Relaxed surfaces of Sc4SeS2 (R-3m)

Miller indices refer to the conventional cell with roughly a = 3.7 Å, c = 35.8 Å. A slab's termination, or an adsorbate's site, needn't be the most stable one. Unless it was free, the lattice is the bulk crystal's, which may come from another functional.

A (1 0 -1 10) slab (10 S, 20 Sc and 5 Se atoms), relaxed in r2SCAN:
35
Lattice="3.6645 0 0 0 15.9361 0 0 0 25.8269" pbc="T T F"
S 1.832 1.695 7.457
Sc 0 3.471 7.731
Se 1.832 13.798 7.815
Sc 0 15.879 7.912
S 1.832 10.059 8.454
Sc 0 11.869 8.558
Sc 0 8.376 9.138
Sc 1.832 5.642 10.019
Sc 1.832 2.052 10.102
S 0 3.847 10.156
Se 0 0.008 10.492
Sc 1.832 13.884 10.68
S 0 12.132 11.023
Sc 1.832 10.301 11.137
Sc 0 7.705 12.244
Sc 0 4.113 12.633
S 1.832 5.902 12.565
Se 1.832 2.107 12.913
Sc 0 0.1 13.194
S 1.832 14.247 13.262
Sc 0 12.444 13.583
Sc 1.832 9.848 14.69
S 0 8.018 14.804
Sc 1.832 6.265 15.147
Se 0 4.206 15.335
S 0 0.366 15.671
Sc 1.832 2.161 15.725
Sc 1.832 14.507 15.808
Sc 0 11.773 16.689
Sc 0 8.281 17.269
S 1.832 10.09 17.373
Sc 0 4.27 17.915
Se 1.832 6.352 18.012
Sc 0 0.742 18.096
S 1.832 2.518 18.37

A (1 0 -1 10) slab (20 S, 40 Sc and 10 Se atoms), relaxed in r2SCAN:
70
Lattice="7.329 0 0 0 15.9361 0 0 0 26.7675" pbc="T T F"
Se 0.002 15.652 7.174
S 3.665 12.149 7.763
S 0 12.055 7.919
Sc 1.764 13.869 7.895
Sc 5.567 13.868 7.89
Sc 1.888 10.477 8.548
Sc 5.442 10.476 8.56
S 1.825 5.886 9.152
S 5.502 5.886 9.162
Sc 0 7.726 9.39
Sc 3.664 7.709 9.385
Se 1.855 2.121 9.521
Se 5.473 2.121 9.521
Sc 0.001 4.14 9.616
Sc 3.662 4.16 9.634
Sc 0.001 0.116 9.902
Sc 3.661 0.108 10.045
S 1.822 14.267 10.331
S 5.507 14.268 10.322
Sc 3.665 12.436 10.549
Sc 7.328 12.419 10.576
Sc 1.847 9.827 11.605
Sc 5.482 9.825 11.626
Sc 1.83 6.236 11.768
Sc 5.499 6.243 11.783
S 0.001 8.03 11.894
S 3.663 8.019 11.894
Se -0.001 4.241 12.212
Se 3.665 4.243 12.226
Sc 1.828 2.206 12.339
Sc 5.501 2.207 12.337
S 0 0.444 12.519
S 3.665 0.436 12.559
Sc 5.5 14.566 12.845
Sc 1.83 14.561 12.866
Sc 3.667 11.908 13.901
Sc 7.326 11.903 13.922
S 1.832 10.097 14.209
S 5.497 10.089 14.248
Sc 3.669 8.327 14.428
Sc 7.325 8.326 14.43
Se 1.832 6.29 14.542
Se 5.497 6.292 14.556
S 1.834 2.514 14.873
S 5.495 2.503 14.874
Sc 3.667 4.297 15
Sc 7.327 4.29 14.985
Sc 0.014 0.708 15.141
Sc 3.65 0.706 15.162
Sc 1.831 14.034 16.219
Sc 5.498 14.05 16.191
S 3.675 12.202 16.437
S 7.319 12.201 16.445
Sc 1.835 10.425 16.723
Sc 5.495 10.417 16.866
Sc 1.834 6.373 17.134
Sc 5.496 6.393 17.151
Se 0.024 8.412 17.246
Se 3.642 8.412 17.247
Sc 1.833 2.824 17.383
Sc 5.497 2.807 17.378
S 3.671 4.647 17.616
S 7.323 4.647 17.606
Sc 0.054 0.057 18.208
Sc 3.609 0.056 18.219
S 5.496 14.414 18.848
Sc 3.733 12.6 18.872
Sc 7.259 12.602 18.877
S 1.831 14.32 19.005
Se 5.494 10.818 19.594

A (10-14) slab (8 S, 16 Sc and 4 Se atoms), relaxed in r2SCAN:
28
Lattice="3.6645 0 0 0 12.6475 0 0 0 26.7386" pbc="T T F"
S 1.832 5.938 7.775
Sc 0 4.25 7.93
Sc 0 7.529 8.578
Se 1.832 9.554 8.596
Sc 0 11.382 9.49
S 1.832 0.493 9.686
Sc 0 2.224 10.423
Sc 1.832 5.101 10.399
S 0 6.837 10.961
Sc 1.832 8.56 11.334
Se 0 10.505 11.923
Sc 1.832 12.537 12.234
S 0 1.547 12.89
Sc 1.832 3.304 13.334
Sc 0 6.159 13.405
S 1.832 7.915 13.849
Sc 0 9.573 14.505
Se 1.832 11.604 14.816
Sc 0 0.902 15.405
S 1.832 2.625 15.778
Sc 0 4.362 16.34
Sc 1.832 7.239 16.316
S 0 8.969 17.052
Sc 1.832 10.728 17.249
Se 0 12.556 18.142
Sc 1.832 1.933 18.16
Sc 1.832 5.212 18.808
S 0 3.524 18.964

A (1 0 -1 13) slab (10 S, 20 Sc and 5 Se atoms), relaxed in r2SCAN:
35
Lattice="3.6645 0 0 -1.8322 18.1982 0 0 0 26.0922" pbc="T T F"
S 1.832 1.21 7.728
Sc 0 2.999 7.731
Sc 1.832 17.736 8.397
Se 0 15.678 8.54
Sc 1.832 13.856 9.482
S 0 12.056 9.642
Sc 1.832 5.465 9.677
S 0 3.759 10.068
Sc 1.832 1.973 10.289
Sc 1.832 10.479 10.532
Se 1.832 18.19 10.937
Sc 0 16.195 11.384
Sc 0 7.929 11.82
S 1.832 14.468 11.851
S 1.832 6.156 12.158
Sc 0 12.658 12.321
Sc 0 4.389 12.483
Se 1.832 2.398 13.046
Sc 0 0.407 13.609
Sc 1.832 10.337 13.771
S 0 16.838 13.934
S 0 8.527 14.242
Sc 1.832 15.066 14.272
Sc 1.832 6.8 14.708
Se 0 4.804 15.155
Sc 0 12.516 15.56
Sc 1.832 2.823 15.804
S 0 1.037 16.024
Sc 0 17.53 16.415
S 1.832 10.939 16.451
Sc 0 9.139 16.61
Se 1.832 7.317 17.553
Sc 0 5.259 17.695
Sc 0 1.797 18.361
S 1.832 3.587 18.364
